Relaxed structures from a DFT study of an adlayer of atomic Si on Al-terminated θ-CuAl2(001)

They can include metastable forms and reference structures, such as a clean host or a free molecule. Learned potentials proposed many of the starting structures, and made any amorphous part.

A slab (Al64Cu24Si), relaxed in rev-vdW-DF2 with the first 48 atoms held:
89
Lattice="12.0884 0 0 0 12.0884 0 0 0 22.5" pbc="T T F"
Al 3.979 0.957 6
Al 10.023 0.957 6
Al 0.957 2.065 6
Al 7.001 2.065 6
Al 5.088 3.979 6
Al 11.132 3.979 6
Al 2.065 5.088 6
Al 8.11 5.088 6
Al 3.979 7.001 6
Al 10.023 7.001 6
Al 0.957 8.11 6
Al 7.001 8.11 6
Al 5.088 10.023 6
Al 11.132 10.023 6
Al 2.065 11.132 6
Al 8.11 11.132 6
Cu 0 0 7.218
Cu 6.044 0 7.218
Cu 3.022 3.022 7.218
Cu 9.066 3.022 7.218
Cu 0 6.044 7.218
Cu 6.044 6.044 7.218
Cu 3.022 9.066 7.218
Cu 9.066 9.066 7.218
Al 2.065 0.957 8.435
Al 8.11 0.957 8.435
Al 5.088 2.065 8.435
Al 11.132 2.065 8.435
Al 0.957 3.979 8.435
Al 7.001 3.979 8.435
Al 3.979 5.088 8.435
Al 10.023 5.088 8.435
Al 2.065 7.001 8.435
Al 8.11 7.001 8.435
Al 5.088 8.11 8.435
Al 11.132 8.11 8.435
Al 0.957 10.023 8.435
Al 7.001 10.023 8.435
Al 3.979 11.132 8.435
Al 10.023 11.132 8.435
Cu 0 0 9.653
Cu 6.044 0 9.653
Cu 3.022 3.022 9.653
Cu 9.066 3.022 9.653
Cu 0 6.044 9.653
Cu 6.044 6.044 9.653
Cu 3.022 9.066 9.653
Cu 9.066 9.066 9.653
Al 3.968 0.936 10.822
Al 10.021 0.953 10.801
Al 0.936 2.076 10.822
Al 7.006 2.065 10.827
Al 5.108 3.968 10.822
Al 11.126 3.979 10.827
Al 2.076 5.108 10.822
Al 8.112 5.091 10.801
Al 3.979 7.006 10.827
Al 10.011 6.985 10.826
Al 0.953 8.112 10.801
Al 6.985 8.122 10.826
Al 5.091 10.021 10.801
Al 11.148 10.011 10.826
Al 2.065 11.126 10.827
Al 8.122 11.148 10.826
Cu 9.066 9.066 12.005
Cu 3.022 3.022 12.129
Cu 9.066 3.022 12.123
Cu 6.052 6.07 12.144
Cu 12.063 6.052 12.144
Cu 3.022 9.066 12.123
Cu 6.07 12.08 12.144
Cu 12.08 12.063 12.144
Al 2.117 0.898 13.089
Al 8.203 0.908 13.078
Al 5.146 2.117 13.089
Al 11.136 2.062 13.12
Al 0.898 3.927 13.089
Al 6.996 3.982 13.12
Al 3.927 5.146 13.089
Al 9.93 5.135 13.078
Al 2.062 6.996 13.12
Al 5.136 8.203 13.078
Al 0.908 9.93 13.078
Al 3.982 11.137 13.12
Al 8.087 7.018 13.263
Al 11.114 8.086 13.263
Al 7.018 10.046 13.263
Al 10.046 11.114 13.264
Si 9.066 9.066 14.476

A slab (Al64Cu24Si), relaxed in rev-vdW-DF2 with the first 48 atoms held:
89
Lattice="12.0884 0 0 0 12.0884 0 0 0 22.5" pbc="T T F"
Al 3.979 0.957 6
Al 10.023 0.957 6
Al 0.957 2.065 6
Al 7.001 2.065 6
Al 5.088 3.979 6
Al 11.132 3.979 6
Al 2.065 5.088 6
Al 8.11 5.088 6
Al 3.979 7.001 6
Al 10.023 7.001 6
Al 0.957 8.11 6
Al 7.001 8.11 6
Al 5.088 10.023 6
Al 11.132 10.023 6
Al 2.065 11.132 6
Al 8.11 11.132 6
Cu 0 0 7.218
Cu 6.044 0 7.218
Cu 3.022 3.022 7.218
Cu 9.066 3.022 7.218
Cu 0 6.044 7.218
Cu 6.044 6.044 7.218
Cu 3.022 9.066 7.218
Cu 9.066 9.066 7.218
Al 2.065 0.957 8.435
Al 8.11 0.957 8.435
Al 5.088 2.065 8.435
Al 11.132 2.065 8.435
Al 0.957 3.979 8.435
Al 7.001 3.979 8.435
Al 3.979 5.088 8.435
Al 10.023 5.088 8.435
Al 2.065 7.001 8.435
Al 8.11 7.001 8.435
Al 5.088 8.11 8.435
Al 11.132 8.11 8.435
Al 0.957 10.023 8.435
Al 7.001 10.023 8.435
Al 3.979 11.132 8.435
Al 10.023 11.132 8.435
Cu 0 0 9.653
Cu 6.044 0 9.653
Cu 3.022 3.022 9.653
Cu 9.066 3.022 9.653
Cu 0 6.044 9.653
Cu 6.044 6.044 9.653
Cu 3.022 9.066 9.653
Cu 9.066 9.066 9.653
Al 3.973 0.943 10.806
Al 0.967 2.094 10.771
Al 6.998 2.068 10.808
Al 5.087 3.979 10.795
Al 11.16 3.99 10.771
Al 8.123 5.093 10.806
Al 10.009 6.995 10.806
Al 0.957 8.109 10.795
Al 6.973 8.099 10.771
Al 5.077 9.995 10.771
Al 11.134 10.02 10.808
Al 2.071 11.145 10.806
Al 10.026 0.959 10.863
Al 2.071 5.093 10.857
Al 3.973 6.995 10.857
Al 8.107 11.129 10.863
Cu 3.036 3.034 12.112
Cu 6.032 6.03 12.112
Cu 0.012 6.058 12.112
Cu 3.008 9.054 12.112
Cu 12.081 0.082 12.157
Cu 9.148 3.015 12.156
Cu 8.984 9.073 12.157
Cu 6.051 12.006 12.156
Al 8.137 0.929 13.123
Al 2.116 0.951 13.106
Al 5.142 2.041 13.089
Al 11.551 2.485 13.063
Al 7.025 3.924 13.089
Al 10.017 5.138 13.106
Al 8.116 6.95 13.105
Al 11.107 8.164 13.089
Al 6.58 9.602 13.063
Al 0.902 10.047 13.089
Al 3.928 11.138 13.105
Al 9.995 11.16 13.122
Al 4.248 4.817 13.321
Al 1.796 7.27 13.321
Al 1.435 4.457 13.553
Al 4.608 7.63 13.553
Si 3.022 6.044 15.074

A slab (Al64Cu24Si4), relaxed in rev-vdW-DF2 with the first 48 atoms held:
92
Lattice="12.0884 0 0 0 12.0884 0 0 0 22.5" pbc="T T F"
Al 3.979 0.957 6
Al 10.023 0.957 6
Al 0.957 2.065 6
Al 7.001 2.065 6
Al 5.088 3.979 6
Al 11.132 3.979 6
Al 2.065 5.088 6
Al 8.11 5.088 6
Al 3.979 7.001 6
Al 10.023 7.001 6
Al 0.957 8.11 6
Al 7.001 8.11 6
Al 5.088 10.023 6
Al 11.132 10.023 6
Al 2.065 11.132 6
Al 8.11 11.132 6
Cu 0 0 7.218
Cu 6.044 0 7.218
Cu 3.022 3.022 7.218
Cu 9.066 3.022 7.218
Cu 0 6.044 7.218
Cu 6.044 6.044 7.218
Cu 3.022 9.066 7.218
Cu 9.066 9.066 7.218
Al 2.065 0.957 8.435
Al 8.11 0.957 8.435
Al 5.088 2.065 8.435
Al 11.132 2.065 8.435
Al 0.957 3.979 8.435
Al 7.001 3.979 8.435
Al 3.979 5.088 8.435
Al 10.023 5.088 8.435
Al 2.065 7.001 8.435
Al 8.11 7.001 8.435
Al 5.088 8.11 8.435
Al 11.132 8.11 8.435
Al 0.957 10.023 8.435
Al 7.001 10.023 8.435
Al 3.979 11.132 8.435
Al 10.023 11.132 8.435
Cu 0 0 9.653
Cu 6.044 0 9.653
Cu 3.022 3.022 9.653
Cu 9.066 3.022 9.653
Cu 0 6.044 9.653
Cu 6.044 6.044 9.653
Cu 3.022 9.066 9.653
Cu 9.066 9.066 9.653
Al 3.986 0.945 10.831
Al 10.03 0.945 10.83
Al 0.946 2.057 10.832
Al 6.99 2.058 10.831
Al 5.098 3.987 10.833
Al 11.143 3.986 10.832
Al 2.058 5.098 10.833
Al 8.101 5.097 10.833
Al 3.986 6.989 10.832
Al 10.03 6.989 10.831
Al 0.947 8.099 10.834
Al 6.991 8.101 10.833
Al 5.099 10.03 10.831
Al 11.144 10.028 10.83
Al 2.058 11.142 10.832
Al 8.101 11.142 10.833
Cu 3.022 3.021 11.991
Cu 9.067 3.022 11.991
Cu 3.022 9.065 11.992
Cu 9.066 9.067 11.992
Cu 6.047 0 12.207
Cu 0.003 6.043 12.208
Cu 6.047 6.043 12.208
Cu 0.003 12.086 12.207
Al 2.094 0.946 13.216
Al 8.138 0.948 13.216
Al 5.096 2.089 13.216
Al 11.14 2.086 13.216
Al 0.946 3.948 13.216
Al 6.992 3.949 13.217
Al 3.955 5.094 13.217
Al 9.999 5.095 13.217
Al 2.096 6.991 13.218
Al 8.14 6.992 13.217
Al 5.098 8.135 13.215
Al 11.14 8.134 13.215
Al 0.949 9.994 13.217
Al 6.993 9.996 13.219
Al 3.955 11.14 13.215
Al 9.999 11.141 13.215
Si 3.023 3.021 14.437
Si 9.07 3.021 14.437
Si 3.025 9.067 14.436
Si 9.069 9.068 14.436

A slab (Al64Cu24Si4), relaxed in rev-vdW-DF2 with the first 48 atoms held:
92
Lattice="12.0884 0 0 0 12.0884 0 0 0 22.5" pbc="T T F"
Al 3.979 0.957 6
Al 10.023 0.957 6
Al 0.957 2.065 6
Al 7.001 2.065 6
Al 5.088 3.979 6
Al 11.132 3.979 6
Al 2.065 5.088 6
Al 8.11 5.088 6
Al 3.979 7.001 6
Al 10.023 7.001 6
Al 0.957 8.11 6
Al 7.001 8.11 6
Al 5.088 10.023 6
Al 11.132 10.023 6
Al 2.065 11.132 6
Al 8.11 11.132 6
Cu 0 0 7.218
Cu 6.044 0 7.218
Cu 3.022 3.022 7.218
Cu 9.066 3.022 7.218
Cu 0 6.044 7.218
Cu 6.044 6.044 7.218
Cu 3.022 9.066 7.218
Cu 9.066 9.066 7.218
Al 2.065 0.957 8.435
Al 8.11 0.957 8.435
Al 5.088 2.065 8.435
Al 11.132 2.065 8.435
Al 0.957 3.979 8.435
Al 7.001 3.979 8.435
Al 3.979 5.088 8.435
Al 10.023 5.088 8.435
Al 2.065 7.001 8.435
Al 8.11 7.001 8.435
Al 5.088 8.11 8.435
Al 11.132 8.11 8.435
Al 0.957 10.023 8.435
Al 7.001 10.023 8.435
Al 3.979 11.132 8.435
Al 10.023 11.132 8.435
Cu 0 0 9.653
Cu 6.044 0 9.653
Cu 3.022 3.022 9.653
Cu 9.066 3.022 9.653
Cu 0 6.044 9.653
Cu 6.044 6.044 9.653
Cu 3.022 9.066 9.653
Cu 9.066 9.066 9.653
Al 3.964 0.946 10.833
Al 10.037 0.969 10.829
Al 7.011 2.068 10.827
Al 5.1 3.989 10.826
Al 11.143 3.969 10.833
Al 2.078 5.114 10.835
Al 8.094 5.08 10.829
Al 4.007 7.02 10.846
Al 10.014 6.982 10.832
Al 0.948 8.111 10.834
Al 6.993 8.102 10.837
Al 5.082 10.028 10.839
Al 11.133 10.037 10.848
Al 2.04 11.12 10.83
Al 8.117 11.153 10.838
Al 0.955 2.05 10.854
Cu 3.047 3.006 12.016
Cu 3.042 9.089 12.017
Cu 9.043 9.092 12.015
Cu 6.025 12.083 12.047
Cu 9.051 3.015 12.13
Cu 0.01 6.057 12.174
Cu 6.037 6.062 12.179
Cu 0.019 12.078 12.18
Al 11.143 2.102 13.117
Al 6.949 3.931 13.095
Al 9.934 5.144 13.08
Al 2.103 0.932 13.226
Al 8.137 0.972 13.239
Al 0.921 3.969 13.233
Al 3.972 5.084 13.224
Al 2.101 6.976 13.199
Al 5.106 8.128 13.232
Al 11.17 8.155 13.192
Al 0.982 10.027 13.238
Al 10.021 11.182 13.233
Al 8.088 7.033 13.273
Al 5.101 2.09 13.412
Al 6.994 9.971 13.362
Al 3.956 11.139 13.372
Si 6.102 -0.001 14.504
Si 2.963 3.057 14.47
Si 3 9 14.47
Si 9.159 9.073 14.468

A slab (Al64Cu24Si4), relaxed in rev-vdW-DF2 with the first 48 atoms held:
92
Lattice="12.0884 0 0 0 12.0884 0 0 0 22.5" pbc="T T F"
Al 3.979 0.957 6
Al 10.023 0.957 6
Al 0.957 2.065 6
Al 7.001 2.065 6
Al 5.088 3.979 6
Al 11.132 3.979 6
Al 2.065 5.088 6
Al 8.11 5.088 6
Al 3.979 7.001 6
Al 10.023 7.001 6
Al 0.957 8.11 6
Al 7.001 8.11 6
Al 5.088 10.023 6
Al 11.132 10.023 6
Al 2.065 11.132 6
Al 8.11 11.132 6
Cu 0 0 7.218
Cu 6.044 0 7.218
Cu 3.022 3.022 7.218
Cu 9.066 3.022 7.218
Cu 0 6.044 7.218
Cu 6.044 6.044 7.218
Cu 3.022 9.066 7.218
Cu 9.066 9.066 7.218
Al 2.065 0.957 8.435
Al 8.11 0.957 8.435
Al 5.088 2.065 8.435
Al 11.132 2.065 8.435
Al 0.957 3.979 8.435
Al 7.001 3.979 8.435
Al 3.979 5.088 8.435
Al 10.023 5.088 8.435
Al 2.065 7.001 8.435
Al 8.11 7.001 8.435
Al 5.088 8.11 8.435
Al 11.132 8.11 8.435
Al 0.957 10.023 8.435
Al 7.001 10.023 8.435
Al 3.979 11.132 8.435
Al 10.023 11.132 8.435
Cu 0 0 9.653
Cu 6.044 0 9.653
Cu 3.022 3.022 9.653
Cu 9.066 3.022 9.653
Cu 0 6.044 9.653
Cu 6.044 6.044 9.653
Cu 3.022 9.066 9.653
Cu 9.066 9.066 9.653
Al 3.984 0.962 10.838
Al 10.023 0.961 10.841
Al 7.007 2.067 10.819
Al 5.089 3.984 10.818
Al 11.141 3.969 10.825
Al 2.06 5.087 10.841
Al 8.11 5.088 10.846
Al 3.984 7 10.84
Al 10.023 7 10.846
Al 0.955 8.103 10.819
Al 6.991 8.119 10.826
Al 11.126 10.021 10.818
Al 2.06 11.126 10.838
Al 8.11 11.127 10.84
Al 0.966 2.056 10.855
Al 5.078 10.032 10.855
Cu 6.008 0.004 12.035
Cu 3.027 2.985 12.035
Cu 3.017 9.102 12.035
Cu 0.036 12.084 12.035
Cu 9.059 2.996 12.152
Cu 6.019 6.037 12.152
Cu 0.025 6.05 12.152
Cu 9.073 9.091 12.152
Al 6.905 3.882 13.069
Al 9.995 5.115 13.114
Al 8.137 6.973 13.115
Al 11.228 8.205 13.069
Al 8.117 0.937 13.217
Al 11.125 2.107 13.23
Al 0.914 3.984 13.23
Al 3.959 5.094 13.216
Al 2.085 6.993 13.216
Al 5.129 8.102 13.231
Al 7.006 9.98 13.23
Al 10.016 11.151 13.215
Al 2.092 0.93 13.364
Al 5.056 2.034 13.436
Al 0.987 10.053 13.436
Al 3.953 11.157 13.363
Si 11.998 0.056 14.495
Si 2.965 3.112 14.495
Si 3.079 8.976 14.495
Si 6.134 12.03 14.495

A slab (Al64Cu24Si4), relaxed in rev-vdW-DF2 with the first 48 atoms held:
92
Lattice="12.0884 0 0 0 12.0884 0 0 0 22.5" pbc="T T F"
Al 3.979 0.957 6
Al 10.023 0.957 6
Al 0.957 2.065 6
Al 7.001 2.065 6
Al 5.088 3.979 6
Al 11.132 3.979 6
Al 2.065 5.088 6
Al 8.11 5.088 6
Al 3.979 7.001 6
Al 10.023 7.001 6
Al 0.957 8.11 6
Al 7.001 8.11 6
Al 5.088 10.023 6
Al 11.132 10.023 6
Al 2.065 11.132 6
Al 8.11 11.132 6
Cu 0 0 7.218
Cu 6.044 0 7.218
Cu 3.022 3.022 7.218
Cu 9.066 3.022 7.218
Cu 0 6.044 7.218
Cu 6.044 6.044 7.218
Cu 3.022 9.066 7.218
Cu 9.066 9.066 7.218
Al 2.065 0.957 8.435
Al 8.11 0.957 8.435
Al 5.088 2.065 8.435
Al 11.132 2.065 8.435
Al 0.957 3.979 8.435
Al 7.001 3.979 8.435
Al 3.979 5.088 8.435
Al 10.023 5.088 8.435
Al 2.065 7.001 8.435
Al 8.11 7.001 8.435
Al 5.088 8.11 8.435
Al 11.132 8.11 8.435
Al 0.957 10.023 8.435
Al 7.001 10.023 8.435
Al 3.979 11.132 8.435
Al 10.023 11.132 8.435
Cu 0 0 9.653
Cu 6.044 0 9.653
Cu 3.022 3.022 9.653
Cu 9.066 3.022 9.653
Cu 0 6.044 9.653
Cu 6.044 6.044 9.653
Cu 3.022 9.066 9.653
Cu 9.066 9.066 9.653
Al 3.985 0.96 10.839
Al 10.029 0.96 10.839
Al 0.951 2.057 10.832
Al 6.995 2.057 10.832
Al 5.074 3.977 10.847
Al 11.118 3.977 10.847
Al 2.052 5.09 10.846
Al 8.097 5.09 10.846
Al 3.974 7.01 10.832
Al 10.018 7.01 10.832
Al 0.963 8.107 10.839
Al 7.008 8.107 10.839
Al 5.092 10.013 10.824
Al 11.136 10.013 10.824
Al 2.069 11.142 10.824
Al 8.114 11.142 10.824
Cu 3.009 3.055 12.033
Cu 9.053 3.055 12.033
Cu 6.032 6.011 12.033
Cu 12.076 6.011 12.033
Cu 6.039 0.024 12.153
Cu 12.084 0.024 12.153
Cu 3.017 9.043 12.154
Cu 9.061 9.043 12.154
Al 0.874 9.971 13.079
Al 6.918 9.971 13.079
Al 3.896 11.185 13.078
Al 9.94 11.185 13.078
Al 5.113 2.092 13.21
Al 11.157 2.092 13.21
Al 2.092 6.975 13.21
Al 8.136 6.975 13.21
Al 2.036 0.971 13.264
Al 8.08 0.971 13.264
Al 5.059 8.096 13.263
Al 11.104 8.096 13.262
Al 0.951 3.948 13.371
Al 6.996 3.948 13.371
Al 3.974 5.119 13.371
Al 10.018 5.119 13.371
Si 3.069 2.971 14.494
Si 9.113 2.971 14.494
Si 0.046 6.095 14.494
Si 6.09 6.095 14.494

A slab (Al64Cu24Si8), relaxed in rev-vdW-DF2 with the first 48 atoms held:
96
Lattice="12.0884 0 0 0 12.0884 0 0 0 22.5" pbc="T T F"
Al 3.979 0.957 6
Al 10.023 0.957 6
Al 0.957 2.065 6
Al 7.001 2.065 6
Al 5.088 3.979 6
Al 11.132 3.979 6
Al 2.065 5.088 6
Al 8.11 5.088 6
Al 3.979 7.001 6
Al 10.023 7.001 6
Al 0.957 8.11 6
Al 7.001 8.11 6
Al 5.088 10.023 6
Al 11.132 10.023 6
Al 2.065 11.132 6
Al 8.11 11.132 6
Cu 0 0 7.218
Cu 6.044 0 7.218
Cu 3.022 3.022 7.218
Cu 9.066 3.022 7.218
Cu 0 6.044 7.218
Cu 6.044 6.044 7.218
Cu 3.022 9.066 7.218
Cu 9.066 9.066 7.218
Al 2.065 0.957 8.435
Al 8.11 0.957 8.435
Al 5.088 2.065 8.435
Al 11.132 2.065 8.435
Al 0.957 3.979 8.435
Al 7.001 3.979 8.435
Al 3.979 5.088 8.435
Al 10.023 5.088 8.435
Al 2.065 7.001 8.435
Al 8.11 7.001 8.435
Al 5.088 8.11 8.435
Al 11.132 8.11 8.435
Al 0.957 10.023 8.435
Al 7.001 10.023 8.435
Al 3.979 11.132 8.435
Al 10.023 11.132 8.435
Cu 0 0 9.653
Cu 6.044 0 9.653
Cu 3.022 3.022 9.653
Cu 9.066 3.022 9.653
Cu 0 6.044 9.653
Cu 6.044 6.044 9.653
Cu 3.022 9.066 9.653
Cu 9.066 9.066 9.653
Al 3.988 0.966 10.848
Al 10.031 0.966 10.847
Al 0.966 2.057 10.848
Al 7.009 2.057 10.848
Al 5.079 3.988 10.847
Al 11.123 3.988 10.847
Al 2.057 5.079 10.847
Al 8.101 5.079 10.847
Al 3.987 7.009 10.847
Al 10.031 7.009 10.847
Al 0.966 8.101 10.847
Al 7.009 8.101 10.847
Al 5.079 10.032 10.848
Al 11.123 10.032 10.848
Al 2.057 11.123 10.848
Al 8.101 11.123 10.848
Cu 0 0 12.054
Cu 6.044 0 12.055
Cu 3.022 3.023 12.054
Cu 9.066 3.023 12.054
Cu 0 6.044 12.054
Cu 6.045 6.044 12.053
Cu 3.022 9.066 12.054
Cu 9.066 9.067 12.054
Al 2.089 0.932 13.318
Al 8.133 0.932 13.318
Al 5.111 2.088 13.318
Al 11.155 2.089 13.317
Al 0.931 3.954 13.318
Al 6.975 3.952 13.316
Al 3.954 5.112 13.316
Al 9.999 5.112 13.317
Al 2.09 6.976 13.318
Al 8.135 6.976 13.316
Al 5.113 8.135 13.315
Al 11.157 8.135 13.315
Al 0.933 9.999 13.319
Al 6.977 9.999 13.319
Al 3.955 11.156 13.317
Al 9.998 11.156 13.316
Si 6.045 -0.001 14.515
Si 12.087 0 14.515
Si 3.022 3.022 14.515
Si 9.066 3.022 14.514
Si 0 6.045 14.514
Si 6.045 6.044 14.513
Si 3.023 9.066 14.515
Si 9.067 9.066 14.514

A slab (Al64Cu24Si8), relaxed in rev-vdW-DF2 with the first 48 atoms held:
96
Lattice="12.0884 0 0 0 12.0884 0 0 0 22.5" pbc="T T F"
Al 3.979 0.957 6
Al 10.023 0.957 6
Al 0.957 2.065 6
Al 7.001 2.065 6
Al 5.088 3.979 6
Al 11.132 3.979 6
Al 2.065 5.088 6
Al 8.11 5.088 6
Al 3.979 7.001 6
Al 10.023 7.001 6
Al 0.957 8.11 6
Al 7.001 8.11 6
Al 5.088 10.023 6
Al 11.132 10.023 6
Al 2.065 11.132 6
Al 8.11 11.132 6
Cu 0 0 7.218
Cu 6.044 0 7.218
Cu 3.022 3.022 7.218
Cu 9.066 3.022 7.218
Cu 0 6.044 7.218
Cu 6.044 6.044 7.218
Cu 3.022 9.066 7.218
Cu 9.066 9.066 7.218
Al 2.065 0.957 8.435
Al 8.11 0.957 8.435
Al 5.088 2.065 8.435
Al 11.132 2.065 8.435
Al 0.957 3.979 8.435
Al 7.001 3.979 8.435
Al 3.979 5.088 8.435
Al 10.023 5.088 8.435
Al 2.065 7.001 8.435
Al 8.11 7.001 8.435
Al 5.088 8.11 8.435
Al 11.132 8.11 8.435
Al 0.957 10.023 8.435
Al 7.001 10.023 8.435
Al 3.979 11.132 8.435
Al 10.023 11.132 8.435
Cu 0 0 9.653
Cu 6.044 0 9.653
Cu 3.022 3.022 9.653
Cu 9.066 3.022 9.653
Cu 0 6.044 9.653
Cu 6.044 6.044 9.653
Cu 3.022 9.066 9.653
Cu 9.066 9.066 9.653
Al 3.994 0.994 10.845
Al 0.952 2.097 10.817
Al 7.01 2.072 10.839
Al 5.075 3.996 10.848
Al 11.117 4.005 10.848
Al 2.071 5.085 10.838
Al 8.105 5.082 10.844
Al 0.958 8.109 10.824
Al 5.123 9.995 10.804
Al 11.113 10.048 10.839
Al 2.071 11.136 10.832
Al 8.113 11.119 10.844
Al 10.035 0.963 10.868
Al 3.982 7.013 10.871
Al 10.039 7.018 10.853
Al 7.046 8.075 10.852
Cu 6.088 0.006 12.04
Cu 6.069 6.063 12.043
Cu 12.071 6.074 12.049
Cu 0.003 0.011 12.055
Cu 9.07 3.023 12.06
Cu 3.035 9.074 12.062
Cu 9.078 9.066 12.065
Cu 3.054 3.052 12.174
Al 2.106 1.006 13.128
Al 5.146 2.151 13.214
Al 1.003 3.991 13.234
Al 3.93 5.157 13.211
Al 0.902 9.981 13.215
Al 4.043 11.154 13.171
Al 8.191 0.912 13.335
Al 11.225 2.137 13.336
Al 9.976 5.133 13.316
Al 5.155 8.201 13.316
Al 10.024 11.108 13.35
Al 7.013 4.008 13.368
Al 2.042 7.014 13.354
Al 8.105 6.974 13.351
Al 11.159 8.121 13.389
Al 7.012 10.055 13.373
Si 0.051 0.006 14.512
Si 6.02 0.103 14.501
Si 9.104 3.015 14.519
Si 0.011 5.973 14.515
Si 5.945 6.056 14.504
Si 9.059 9.039 14.544
Si 3.001 9.143 14.529
Si 2.401 11.521 15.194

A slab (Al64Cu24Si8), relaxed in rev-vdW-DF2 with the first 48 atoms held:
96
Lattice="12.0884 0 0 0 12.0884 0 0 0 22.5" pbc="T T F"
Al 3.979 0.957 6
Al 10.023 0.957 6
Al 0.957 2.065 6
Al 7.001 2.065 6
Al 5.088 3.979 6
Al 11.132 3.979 6
Al 2.065 5.088 6
Al 8.11 5.088 6
Al 3.979 7.001 6
Al 10.023 7.001 6
Al 0.957 8.11 6
Al 7.001 8.11 6
Al 5.088 10.023 6
Al 11.132 10.023 6
Al 2.065 11.132 6
Al 8.11 11.132 6
Cu 0 0 7.218
Cu 6.044 0 7.218
Cu 3.022 3.022 7.218
Cu 9.066 3.022 7.218
Cu 0 6.044 7.218
Cu 6.044 6.044 7.218
Cu 3.022 9.066 7.218
Cu 9.066 9.066 7.218
Al 2.065 0.957 8.435
Al 8.11 0.957 8.435
Al 5.088 2.065 8.435
Al 11.132 2.065 8.435
Al 0.957 3.979 8.435
Al 7.001 3.979 8.435
Al 3.979 5.088 8.435
Al 10.023 5.088 8.435
Al 2.065 7.001 8.435
Al 8.11 7.001 8.435
Al 5.088 8.11 8.435
Al 11.132 8.11 8.435
Al 0.957 10.023 8.435
Al 7.001 10.023 8.435
Al 3.979 11.132 8.435
Al 10.023 11.132 8.435
Cu 0 0 9.653
Cu 6.044 0 9.653
Cu 3.022 3.022 9.653
Cu 9.066 3.022 9.653
Cu 0 6.044 9.653
Cu 6.044 6.044 9.653
Cu 3.022 9.066 9.653
Cu 9.066 9.066 9.653
Al 0.932 2.103 10.814
Al 5.095 3.991 10.841
Al 11.107 4.021 10.848
Al 2.049 5.099 10.832
Al 8.104 5.082 10.848
Al 10.038 7.003 10.842
Al 0.965 8.085 10.834
Al 7.023 8.088 10.842
Al 5.102 10.015 10.82
Al 11.13 10.025 10.838
Al 2.07 11.138 10.823
Al 8.107 11.119 10.845
Al 4.01 0.99 10.85
Al 10.032 0.959 10.869
Al 7.03 2.052 10.854
Al 3.975 7.01 10.874
Cu 3.059 3.042 12.046
Cu 9.052 3.014 12.047
Cu 9.056 9.079 12.049
Cu 0.019 0.021 12.066
Cu 6.072 0.023 12.06
Cu 6.041 6.047 12.061
Cu 3.049 9.098 12.054
Cu 12.078 6.05 12.165
Al 2.107 0.992 13.199
Al 0.949 4.016 13.233
Al 10.017 5.12 13.225
Al 11.15 8.093 13.242
Al 0.904 9.963 13.205
Al 4.044 11.15 13.212
Al 11.197 2.136 13.333
Al 6.989 3.973 13.341
Al 3.91 5.171 13.341
Al 2.003 7.009 13.254
Al 8.137 6.972 13.336
Al 5.149 8.192 13.331
Al 10.003 11.136 13.337
Al 8.178 0.946 13.354
Al 5.129 2.131 13.379
Al 7.024 10.025 13.372
Si 6.064 0.025 14.534
Si 2.968 3.068 14.507
Si 9.125 3.084 14.506
Si 6.023 6.07 14.517
Si 2.961 9.049 14.514
Si 9.136 9.017 14.516
Si 0.04 12.061 14.523
Si 2.388 11.416 15.22

A slab (Al64Cu24Si8), relaxed in rev-vdW-DF2 with the first 48 atoms held:
96
Lattice="12.0884 0 0 0 12.0884 0 0 0 22.5" pbc="T T F"
Al 3.979 0.957 6
Al 10.023 0.957 6
Al 0.957 2.065 6
Al 7.001 2.065 6
Al 5.088 3.979 6
Al 11.132 3.979 6
Al 2.065 5.088 6
Al 8.11 5.088 6
Al 3.979 7.001 6
Al 10.023 7.001 6
Al 0.957 8.11 6
Al 7.001 8.11 6
Al 5.088 10.023 6
Al 11.132 10.023 6
Al 2.065 11.132 6
Al 8.11 11.132 6
Cu 0 0 7.218
Cu 6.044 0 7.218
Cu 3.022 3.022 7.218
Cu 9.066 3.022 7.218
Cu 0 6.044 7.218
Cu 6.044 6.044 7.218
Cu 3.022 9.066 7.218
Cu 9.066 9.066 7.218
Al 2.065 0.957 8.435
Al 8.11 0.957 8.435
Al 5.088 2.065 8.435
Al 11.132 2.065 8.435
Al 0.957 3.979 8.435
Al 7.001 3.979 8.435
Al 3.979 5.088 8.435
Al 10.023 5.088 8.435
Al 2.065 7.001 8.435
Al 8.11 7.001 8.435
Al 5.088 8.11 8.435
Al 11.132 8.11 8.435
Al 0.957 10.023 8.435
Al 7.001 10.023 8.435
Al 3.979 11.132 8.435
Al 10.023 11.132 8.435
Cu 0 0 9.653
Cu 6.044 0 9.653
Cu 3.022 3.022 9.653
Cu 9.066 3.022 9.653
Cu 0 6.044 9.653
Cu 6.044 6.044 9.653
Cu 3.022 9.066 9.653
Cu 9.066 9.066 9.653
Al 9.983 0.928 10.807
Al 3.997 0.98 10.846
Al 0.972 2.052 10.834
Al 6.986 2.07 10.831
Al 11.119 3.992 10.83
Al 2.071 5.103 10.827
Al 8.106 5.104 10.845
Al 3.996 7.021 10.84
Al 0.949 8.125 10.837
Al 7.025 8.101 10.84
Al 5.092 10.02 10.845
Al 2.061 11.127 10.831
Al 8.079 11.089 10.846
Al 5.059 3.997 10.879
Al 10.025 7.042 10.86
Al 11.111 10.036 10.869
Cu 6.02 0.013 12.05
Cu 12.085 0.026 12.047
Cu 6.03 6.034 12.047
Cu 12.082 6.051 12.045
Cu 3.003 3.038 12.072
Cu 9.038 3.048 12.056
Cu 3.025 9.072 12.063
Cu 9.069 9.078 12.176
Al 2.096 0.914 13.228
Al 11.099 2.114 13.169
Al 0.944 4.051 13.236
Al 8.1 7.038 13.237
Al 11.151 8.19 13.23
Al 6.999 9.985 13.219
Al 9.961 11.177 13.215
Al 6.909 3.916 13.325
Al 3.937 5.131 13.349
Al 2.087 6.986 13.343
Al 5.132 8.127 13.337
Al 8.106 0.946 13.355
Al 5.078 2.022 13.373
Al 9.951 5.173 13.365
Al 0.967 10.025 13.361
Al 3.94 11.165 13.357
Si 12.044 0.019 14.503
Si 2.977 2.987 14.546
Si 9.053 3.045 14.515
Si 6.086 6.05 14.505
Si 12.039 6.131 14.508
Si 3.048 9.057 14.531
Si 6.078 11.992 14.516
Si 0.606 2.367 15.225
